Relaxed structures from a DFT study of HCl adsorbed on Si(100)-(2×1), with one F on each dimer atom

They can include metastable forms and reference structures, such as a clean host or a free molecule. Learned potentials proposed many of the starting structures, and made any amorphous part.

A slab (ClF8H17Si56), relaxed in r2SCAN+rVV10 with the first 32 atoms held:
82
Lattice="10.8715 0 0 0 10.8715 0 0 0 27" pbc="T T F"
H 0.805 0.805 5.004
H 6.24 0.804 5
H 1.912 1.912 5.004
H 7.35 1.914 5
H 3.523 3.523 5.004
H 8.957 3.522 5
H 4.63 4.63 5.004
H 10.068 4.632 5
H 0.804 6.24 5
H 6.241 6.241 5.004
H 7.348 7.348 5.004
H 1.914 7.35 5
H 3.522 8.957 5
H 8.959 8.959 5.004
H 4.632 10.068 5
H 10.066 10.066 5.004
Si 0 0 5.927
Si 5.436 0 5.927
Si 2.718 2.718 5.927
Si 8.154 2.718 5.927
Si 0 5.436 5.927
Si 5.436 5.436 5.927
Si 2.718 8.154 5.927
Si 8.154 8.154 5.927
Si 4.077 1.359 7.286
Si 9.513 1.359 7.286
Si 1.359 4.077 7.286
Si 6.795 4.077 7.286
Si 4.077 6.795 7.286
Si 9.513 6.795 7.286
Si 1.359 9.513 7.286
Si 6.795 9.513 7.286
Si 8.136 0.016 8.642
Si 5.451 2.7 8.642
Si 10.853 2.742 8.644
Si 8.178 5.417 8.642
Si 2.695 5.455 8.644
Si 0.02 8.129 8.644
Si 5.419 8.173 8.642
Si 2.736 10.856 8.641
Si 1.362 1.368 9.932
Si 4.067 4.074 9.934
Si 6.804 6.798 9.93
Si 9.512 9.504 9.93
Si 6.796 1.361 10.06
Si 9.525 4.091 10.073
Si 1.35 6.783 10.076
Si 4.072 9.51 10.06
Si 5.436 5.437 11.242
Si 0.002 10.869 11.242
Si 2.703 2.73 11.28
Si 8.165 8.144 11.274
Si 5.433 0 11.442
Si 8.162 2.725 11.441
Si 2.71 8.148 11.448
Si 0.003 5.435 11.503
Si 9.572 1.309 12.699
Si 4.026 1.408 12.715
Si 6.743 4.131 12.703
Si 4.128 6.735 12.707
Si 6.841 9.463 12.711
Si 1.3 9.563 12.712
Si 1.409 4.017 12.793
Si 9.467 6.858 12.782
Si 2.231 0.48 13.916
Si 0.503 2.166 13.944
Si 4.955 3.205 13.913
Si 3.262 4.924 13.934
Si 7.613 5.95 13.913
Si 5.916 7.667 13.912
Si 10.354 8.712 13.944
Si 8.634 10.4 13.905
F 2.625 0.082 15.416
F 5.359 2.821 15.415
F 5.532 8.046 15.42
F 8.241 10.801 15.405
F 0.08 2.393 15.47
F 2.997 5.331 15.462
F 7.913 5.545 15.452
F 10.727 8.486 15.483
Cl 0.151 5.446 15.887
H 9.751 5.351 16.06

A slab (ClF8H17Si56), relaxed in r2SCAN+rVV10 with the first 32 atoms held:
82
Lattice="10.8715 0 0 0 10.8715 0 0 0 27" pbc="T T F"
H 0.805 0.805 5.004
H 6.24 0.804 5
H 1.912 1.912 5.004
H 7.35 1.914 5
H 3.523 3.523 5.004
H 8.957 3.522 5
H 4.63 4.63 5.004
H 10.068 4.632 5
H 0.804 6.24 5
H 6.241 6.241 5.004
H 7.348 7.348 5.004
H 1.914 7.35 5
H 3.522 8.957 5
H 8.959 8.959 5.004
H 4.632 10.068 5
H 10.066 10.066 5.004
Si 0 0 5.927
Si 5.436 0 5.927
Si 2.718 2.718 5.927
Si 8.154 2.718 5.927
Si 0 5.436 5.927
Si 5.436 5.436 5.927
Si 2.718 8.154 5.927
Si 8.154 8.154 5.927
Si 4.077 1.359 7.286
Si 9.513 1.359 7.286
Si 1.359 4.077 7.286
Si 6.795 4.077 7.286
Si 4.077 6.795 7.286
Si 9.513 6.795 7.286
Si 1.359 9.513 7.286
Si 6.795 9.513 7.286
Si 8.131 0.02 8.642
Si 5.453 2.698 8.643
Si 10.855 2.737 8.643
Si 8.177 5.416 8.642
Si 2.698 5.454 8.644
Si 0.021 8.131 8.642
Si 5.415 8.178 8.642
Si 2.739 10.854 8.644
Si 1.364 1.362 9.934
Si 4.073 4.073 9.934
Si 6.797 6.799 9.923
Si 9.51 9.509 9.923
Si 6.789 1.358 10.07
Si 9.518 4.077 10.069
Si 1.36 6.792 10.071
Si 4.077 9.516 10.072
Si 5.437 5.441 11.243
Si 10.869 10.868 11.243
Si 2.721 2.716 11.276
Si 8.153 8.154 11.257
Si 5.428 0.006 11.473
Si 8.154 2.717 11.451
Si 0.007 5.43 11.469
Si 2.717 8.155 11.459
Si 9.569 1.298 12.709
Si 6.739 4.139 12.705
Si 4.138 6.738 12.717
Si 9.459 6.85 12.725
Si 6.849 9.458 12.728
Si 1.298 9.574 12.716
Si 4.016 1.417 12.761
Si 1.419 4.015 12.752
Si 0.477 2.213 13.947
Si 4.961 3.225 13.944
Si 3.236 4.939 13.938
Si 7.652 5.935 13.922
Si 5.941 7.647 13.926
Si 10.37 8.658 13.923
Si 8.658 10.371 13.924
Si 2.2 0.492 13.953
F 10.822 2.635 15.398
F 5.483 2.841 15.407
F 2.832 5.417 15.423
F 8.037 5.54 15.426
F 5.547 8.027 15.432
F 10.764 8.269 15.427
F 8.276 10.765 15.429
F 2.601 10.864 15.422
Cl 2.706 2.616 16.908
H 2.377 3.851 17.016
